Relaxed structures: In0.625Al0.0625Ga0.3125As/In0.5625Al0.4375P on InP(001)

Each layer is strained to the substrate's lattice, and an alloy is one quasirandom cell.

A superlattice of the two layers (Al13As24Ga7In28P24), relaxed in r2SCAN:
96
Lattice="8.3226 0 0 0 8.3226 0 0 0 34.3392" pbc="T T T"
Ga 8.306 4.17 0.634
Al 4.179 4.167 0.654
Ga 4.177 8.316 0.682
In 8.305 8.314 0.665
As 2.08 4.142 1.975
As 6.242 4.166 2.015
As 2.185 0.021 2.103
As 6.135 0.004 2.144
In 2.119 6.2 3.592
In 6.207 6.202 3.641
In 2.118 2.128 3.663
In 6.205 2.13 3.671
As 0.014 6.243 5.122
As 0.003 2.078 5.204
As 4.149 6.14 5.24
As 4.159 2.197 5.323
In 0.004 4.2 6.733
Ga 4.158 4.212 6.744
In 0.004 8.281 6.739
In 4.158 8.291 6.742
As 2.184 4.257 8.209
As 6.139 4.258 8.204
As 2.08 8.223 8.324
As 6.244 8.222 8.318
In 2.12 2.113 9.722
In 6.204 2.113 9.722
Ga 2.117 6.203 9.722
Ga 6.206 6.204 9.72
As 0.001 6.135 11.058
As 0.002 2.184 11.227
As 4.162 6.227 11.167
As 4.16 2.076 11.338
Ga 0.003 4.201 12.595
Al 4.159 4.186 12.61
In 0.004 8.28 12.607
Ga 4.16 8.278 12.606
As 6.24 4.179 13.948
As 2.084 4.189 13.962
As 2.193 8.3 14.065
As 6.132 8.31 14.052
In 2.125 2.115 15.582
In 6.199 2.116 15.581
In 2.129 6.211 15.626
In 6.2 6.212 15.587
As 0 2.057 17.103
As 8.307 6.262 17.1
As 4.162 2.189 17.241
As 4.185 6.132 17.24
In 8.301 4.167 18.636
Al 4.178 4.169 18.699
In 4.18 8.314 18.703
In 8.3 8.312 18.707
P 2.166 4.252 19.993
P 6.154 4.154 20.073
P 6.24 0.007 20.236
P 2.079 8.232 20.158
In 2.092 2.135 21.444
Al 6.228 2.132 21.417
Al 2.093 6.188 21.388
Al 6.228 6.19 21.389
P 8.318 6.123 22.629
P 4.164 6.135 22.651
P 4.283 2.181 22.786
P 8.2 2.189 22.763
Al 4.196 4.197 24.063
Al 8.287 4.196 24.057
In 4.198 8.28 24.071
In 8.279 8.279 24.07
P 2.08 4.166 25.259
P 6.241 4.283 25.379
P 2.086 0.005 25.468
P 6.229 8.217 25.591
In 2.099 2.147 26.843
In 6.227 2.146 26.848
In 2.098 6.185 26.837
Al 6.229 6.191 26.84
P 4.278 6.122 28.231
P 8.211 6.215 28.157
P 0.002 2.1 28.285
P 4.163 2.195 28.358
Al 4.195 4.2 29.661
In 8.28 4.201 29.708
In 4.201 8.28 29.656
In 8.281 8.277 29.661
P 2.2 4.292 30.98
P 6.112 4.171 31.111
P 2.081 8.201 31.076
P 6.24 8.319 31.206
In 2.12 2.113 32.345
Al 6.204 2.111 32.392
Al 2.118 6.216 32.387
Al 6.206 6.218 32.406
P 0.002 6.136 33.596
P 8.231 2.187 33.65
P 4.161 6.246 33.716
P 4.255 2.077 33.772
